Relaxed crystal structures

LaCoTeO6 (P312), relaxed in r2SCAN:
{"group": "P312", "cell": {"a": 5.053, "c": 5.262}, "sites": [["La", "1a", 0, 0, 0], ["Co", "1d", "1/3", "2/3", 0.5], ["Te", "1f", "2/3", "1/3", 0.5], ["O", "6l", 0.3712, -0.0029, 0.296]]}

LaCoTeO6 (P6322), relaxed in r2SCAN:
{"group": "P6_322", "cell": {"a": 5.041, "c": 10.553}, "sites": [["La", "2a", 0, 0, 0], ["Co", "2c", "1/3", "2/3", 0.25], ["Te", "2d", "2/3", "1/3", 0.25], ["O", "12i", 0.3705, -0.0031, 0.1482]]}

LaGeAsO6 (P-6c2), relaxed in r2SCAN:
{"group": "P-6c2", "cell": {"a": 4.927, "c": 10.501}, "sites": [["La", "2b", 0, 0, 0.25], ["Ge", "2c", "1/3", "2/3", 0], ["As", "2e", "2/3", "1/3", 0], ["O", "12l", 0.3835, 0.008, 0.0997]]}

LaNiAsO6 (P6322), relaxed in r2SCAN:
{"group": "P6_322", "cell": {"a": 4.87, "c": 10.482}, "sites": [["La", "2a", 0, 0, 0], ["Ni", "2c", "1/3", "2/3", 0.25], ["As", "2d", "2/3", "1/3", 0.25], ["O", "12i", 0.3809, 0.0051, 0.1511]]}

LaNiAsO6 (P-6c2), relaxed in r2SCAN:
{"group": "P-6c2", "cell": {"a": 4.87, "c": 10.482}, "sites": [["La", "2b", 0, 0, 0.25], ["Ni", "2c", "1/3", "2/3", 0], ["As", "2e", "2/3", "1/3", 0], ["O", "12l", 0.381, 0.0051, 0.0989]]}

LaNiAsO6 (P21/m), relaxed in r2SCAN:
{"group": "P2_1/m", "cell": {"a": 8.412, "b": 5.418, "c": 5.045, "beta": 98.06}, "sites": [["La", "2e", 0.2473, 0.25, 0.5387], ["Ni", "2a", 0, 0, 0], ["As", "2e", 0.6719, 0.25, 0.0064], ["O", "2e", 0.4939, 0.25, 0.8181], ["O", "2e", 0.6686, 0.25, 0.3365], ["O", "4f", 0.2263, 0.494, 1.0855], ["O", "2e", 1.0141, 0.25, 0.7571], ["O", "2e", -0.0084, 0.25, 0.2404]]}
